Relaxed crystal structures

SrCr3Ga5 (P4/nmm), relaxed in r2SCAN:
{"group": "P4/nmm", "origin": 2, "cell": {"a": 4.309, "c": 17.551}, "sites": [["Sr", "2c", 0.25, 0.25, 0.0814], ["Cr", "2c", 0.25, 0.25, 0.3209], ["Cr", "2c", 0.25, 0.25, 0.5], ["Cr", "2c", 0.25, 0.25, 0.6784], ["Ga", "2c", 0.25, 0.25, 0.8678], ["Ga", "4f", 0.75, 0.25, 0.225], ["Ga", "4f", 0.75, 0.25, 0.4102]]}

SrCr3Ga5 (P4/nmm), relaxed in r2SCAN:
{"group": "P4/nmm", "origin": 2, "cell": {"a": 4.347, "c": 17.062}, "sites": [["Sr", "2c", 0.25, 0.25, 0.161], ["Ga", "2a", 0.75, 0.25, 0], ["Ga", "2c", 0.25, 0.25, 0.9167], ["Ga", "2c", 0.25, 0.25, 0.7681], ["Ga", "4f", 0.75, 0.25, 0.3182], ["Cr", "2c", 0.25, 0.25, 0.4129], ["Cr", "2c", 0.25, 0.25, 0.5869], ["Cr", "2b", 0.75, 0.25, 0.5]]}

SrCr3Ga5 (P-3m1), relaxed in r2SCAN:
{"group": "P-3m1", "cell": {"a": 4.32, "c": 20.505}, "sites": [["Ga", "2d", "1/3", "2/3", 0.0007], ["Sr", "2c", 0, 0, 0.1148], ["Ga", "2d", "1/3", "2/3", 0.2147], ["Ga", "2d", "2/3", "1/3", 0.2449], ["Cr", "2c", 0, 0, 0.3044], ["Ga", "2d", "1/3", "2/3", 0.3474], ["Cr", "2d", "2/3", "1/3", 0.3846], ["Ga", "2c", 0, 0, 0.4366], ["Cr", "2d", "1/3", "2/3", 0.4768]]}

SrCr3Ga5 (Amm2), relaxed in r2SCAN:
{"group": "Amm2", "cell": {"a": 6.744, "b": 9.267, "c": 5.311}, "sites": [["Sr", "2a", 0, 0, 0], ["Cr", "2b", 0.5, 0, 0.4275], ["Cr", "4e", 0.5, 0.2377, 0.2316], ["Ga", "2b", 0.5, 0, 0.9344], ["Ga", "8f", 0.1893, 0.1682, 0.4904]]}

SrCr3Ga5 (P3m1), relaxed in r2SCAN:
{"group": "P3m1", "cell": {"a": 4.348, "c": 20.319}, "sites": [["Ga", "1b", "1/3", "2/3", 0.0026], ["Ga", "1c", "2/3", "1/3", 0], ["Sr", "1a", 0, 0, 0.1153], ["Ga", "1b", "1/3", "2/3", 0.2164], ["Ga", "1c", "2/3", "1/3", 0.2446], ["Cr", "1a", 0, 0, 0.3047], ["Ga", "1b", "1/3", "2/3", 0.3481], ["Cr", "1c", "2/3", "1/3", 0.3884], ["Ga", "1a", 0, 0, 0.4347], ["Cr", "1b", "1/3", "2/3", 0.4791], ["Ga", "1c", "2/3", "1/3", 0.5217], ["Cr", "1a", 0, 0, 0.5667], ["Ga", "1b", "1/3", "2/3", 0.61], ["Cr", "1c", "2/3", "1/3", 0.6526], ["Ga", "1a", 0, 0, 0.7066], ["Cr", "1b", "1/3", "2/3", 0.7389], ["Ga", "1c", "2/3", "1/3", 0.7843], ["Sr", "1a", 0, 0, 0.8864]]}

SrCr3Ga5 (P4/nmm), relaxed in r2SCAN:
{"group": "P4/nmm", "origin": 2, "cell": {"a": 4.326, "c": 17.415}, "sites": [["Sr", "2c", 0.25, 0.25, 0.1584], ["Ga", "2a", 0.75, 0.25, 0], ["Ga", "2c", 0.25, 0.25, 0.914], ["Ga", "2c", 0.25, 0.25, 0.7674], ["Cr", "4f", 0.75, 0.25, 0.3218], ["Ga", "2c", 0.25, 0.25, 0.4085], ["Ga", "2c", 0.25, 0.25, 0.5885], ["Cr", "2b", 0.75, 0.25, 0.5]]}

SrCr3Ga5 (P3m1), relaxed in r2SCAN:
{"group": "P3m1", "cell": {"a": 4.348, "c": 81.073}, "sites": [["Ga", "1b", "1/3", "2/3", 0], ["Ga", "1c", "2/3", "1/3", 0], ["Ga", "1b", "1/3", "2/3", 0.0589], ["Ga", "1c", "2/3", "1/3", 0.0589], ["Ga", "1b", "1/3", "2/3", 0.1178], ["Ga", "1c", "2/3", "1/3", 0.1178], ["Ga", "1b", "1/3", "2/3", 0.1766], ["Ga", "1c", "2/3", "1/3", 0.1764], ["Ga", "1b", "1/3", "2/3", 0.824], ["Ga", "1c", "2/3", "1/3", 0.8234], ["Ga", "1b", "1/3", "2/3", 0.8824], ["Ga", "1c", "2/3", "1/3", 0.8825], ["Ga", "1b", "1/3", "2/3", 0.9412], ["Ga", "1c", "2/3", "1/3", 0.9412], ["Sr", "1a", 0, 0, 0.0295], ["Sr", "1a", 0, 0, 0.0883], ["Sr", "1a", 0, 0, 0.147], ["Sr", "1a", 0, 0, 0.2052], ["Sr", "1a", 0, 0, 0.7948], ["Sr", "1a", 0, 0, 0.8532], ["Sr", "1a", 0, 0, 0.9118], ["Sr", "1a", 0, 0, 0.9706], ["Ga", "1b", "1/3", "2/3", 0.2306], ["Ga", "1c", "2/3", "1/3", 0.2374], ["Cr", "1a", 0, 0, 0.2526], ["Ga", "1b", "1/3", "2/3", 0.2636], ["Cr", "1c", "2/3", "1/3", 0.2736], ["Ga", "1a", 0, 0, 0.2852], ["Cr", "1b", "1/3", "2/3", 0.2966], ["Ga", "1c", "2/3", "1/3", 0.307], ["Cr", "1a", 0, 0, 0.3181], ["Ga", "1b", "1/3", "2/3", 0.3293], ["Cr", "1c", "2/3", "1/3", 0.3402], ["Ga", "1a", 0, 0, 0.3511], ["Cr", "1b", "1/3", "2/3", 0.3622], ["Ga", "1c", "2/3", "1/3", 0.3732], ["Cr", "1a", 0, 0, 0.3842], ["Ga", "1b", "1/3", "2/3", 0.3952], ["Cr", "1c", "2/3", "1/3", 0.4062], ["Ga", "1a", 0, 0, 0.4172], ["Cr", "1b", "1/3", "2/3", 0.4282], ["Ga", "1c", "2/3", "1/3", 0.4393], ["Cr", "1a", 0, 0, 0.4503], ["Ga", "1b", "1/3", "2/3", 0.4613], ["Cr", "1c", "2/3", "1/3", 0.4723], ["Ga", "1a", 0, 0, 0.4833], ["Cr", "1b", "1/3", "2/3", 0.4943], ["Ga", "1c", "2/3", "1/3", 0.5053], ["Cr", "1a", 0, 0, 0.5163], ["Ga", "1b", "1/3", "2/3", 0.5273], ["Cr", "1c", "2/3", "1/3", 0.5383], ["Ga", "1a", 0, 0, 0.5493], ["Cr", "1b", "1/3", "2/3", 0.5604], ["Ga", "1c", "2/3", "1/3", 0.5714], ["Cr", "1a", 0, 0, 0.5823], ["Ga", "1b", "1/3", "2/3", 0.5934], ["Cr", "1c", "2/3", "1/3", 0.6044], ["Ga", "1a", 0, 0, 0.6154], ["Cr", "1b", "1/3", "2/3", 0.6263], ["Ga", "1c", "2/3", "1/3", 0.6374], ["Cr", "1a", 0, 0, 0.6484], ["Ga", "1b", "1/3", "2/3", 0.6593], ["Cr", "1c", "2/3", "1/3", 0.6704], ["Ga", "1a", 0, 0, 0.6815], ["Cr", "1b", "1/3", "2/3", 0.6923], ["Ga", "1c", "2/3", "1/3", 0.7034], ["Cr", "1a", 0, 0, 0.7147], ["Ga", "1b", "1/3", "2/3", 0.7254], ["Cr", "1c", "2/3", "1/3", 0.7361], ["Ga", "1a", 0, 0, 0.7497], ["Cr", "1b", "1/3", "2/3", 0.7578], ["Ga", "1c", "2/3", "1/3", 0.7691]]}

SrCr3Ga5 (Pnma), relaxed in r2SCAN:
{"group": "Pnma", "cell": {"a": 21.863, "b": 4.383, "c": 6.918}, "sites": [["Sr", "4c", 0.1476, 0.25, 0.8751], ["Ga", "4c", 0.3074, 0.25, 0.6873], ["Cr", "4c", 0.5024, 0.25, 0.3658], ["Cr", "4c", 0.0141, 0.25, 0.6165], ["Cr", "4c", 0.1065, 0.25, 0.3682], ["Ga", "4c", 0.3017, 0.25, 0.0683], ["Ga", "4c", 0.4167, 0.25, 0.0862], ["Ga", "4c", 0.2327, 0.25, 0.3783], ["Ga", "4c", 0.4233, 0.25, 0.655]]}

Cr3Ga (P4/mmm), relaxed in r2SCAN:
{"group": "P4/mmm", "cell": {"a": 4.236, "c": 3.027}, "sites": [["Ga", "1a", 0, 0, 0], ["Cr", "1c", 0.5, 0.5, 0], ["Cr", "2e", 0, 0.5, 0.5]]}

SrCr3Ga5 (P4/nmm), relaxed in r2SCAN:
{"group": "P4/nmm", "origin": 2, "cell": {"a": 4.343, "c": 67.493}, "sites": [["Sr", "2c", 0.25, 0.25, 0.0399], ["Sr", "2c", 0.25, 0.25, 0.8803], ["Sr", "2c", 0.25, 0.25, 0.1998], ["Sr", "2c", 0.25, 0.25, 0.719], ["Ga", "2a", 0.75, 0.25, 0], ["Ga", "4f", 0.75, 0.25, 0.0798], ["Ga", "4f", 0.75, 0.25, 0.1596], ["Ga", "4f", 0.75, 0.25, 0.2398], ["Ga", "2c", 0.25, 0.25, 0.9788], ["Ga", "2c", 0.25, 0.25, 0.9415], ["Ga", "2c", 0.25, 0.25, 0.101], ["Ga", "2c", 0.25, 0.25, 0.1383], ["Ga", "2c", 0.25, 0.25, 0.8191], ["Ga", "2c", 0.25, 0.25, 0.7817], ["Ga", "2c", 0.25, 0.25, 0.2616], ["Ga", "2c", 0.25, 0.25, 0.2994], ["Cr", "4f", 0.75, 0.25, 0.3214], ["Ga", "2c", 0.25, 0.25, 0.3456], ["Ga", "2c", 0.25, 0.25, 0.6567], ["Cr", "4f", 0.75, 0.25, 0.3672], ["Cr", "2c", 0.25, 0.25, 0.3891], ["Ga", "2c", 0.25, 0.25, 0.6106], ["Cr", "4f", 0.75, 0.25, 0.4116], ["Cr", "2c", 0.25, 0.25, 0.4337], ["Ga", "2c", 0.25, 0.25, 0.5662], ["Cr", "4f", 0.75, 0.25, 0.4559], ["Cr", "2c", 0.25, 0.25, 0.4782], ["Ga", "2c", 0.25, 0.25, 0.5215], ["Cr", "2b", 0.75, 0.25, 0.5]]}

SrCr3Ga5 (P4/nmm), relaxed in r2SCAN:
{"group": "P4/nmm", "origin": 2, "cell": {"a": 4.386, "c": 33.068}, "sites": [["Sr", "2c", 0.25, 0.25, 0.2556], ["Sr", "2c", 0.25, 0.25, 0.5809], ["Cr", "2a", 0.75, 0.25, 0], ["Cr", "2c", 0.25, 0.25, 0.043], ["Cr", "2c", 0.25, 0.25, 0.1302], ["Cr", "2c", 0.25, 0.25, 0.8709], ["Cr", "4f", 0.75, 0.25, 0.0899], ["Ga", "2b", 0.75, 0.25, 0.5], ["Ga", "2c", 0.25, 0.25, 0.381], ["Ga", "2c", 0.25, 0.25, 0.4571], ["Ga", "2c", 0.25, 0.25, 0.7041], ["Ga", "2c", 0.25, 0.25, 0.7802], ["Ga", "2c", 0.25, 0.25, 0.9559], ["Ga", "4f", 0.75, 0.25, 0.177], ["Ga", "4f", 0.75, 0.25, 0.338]]}
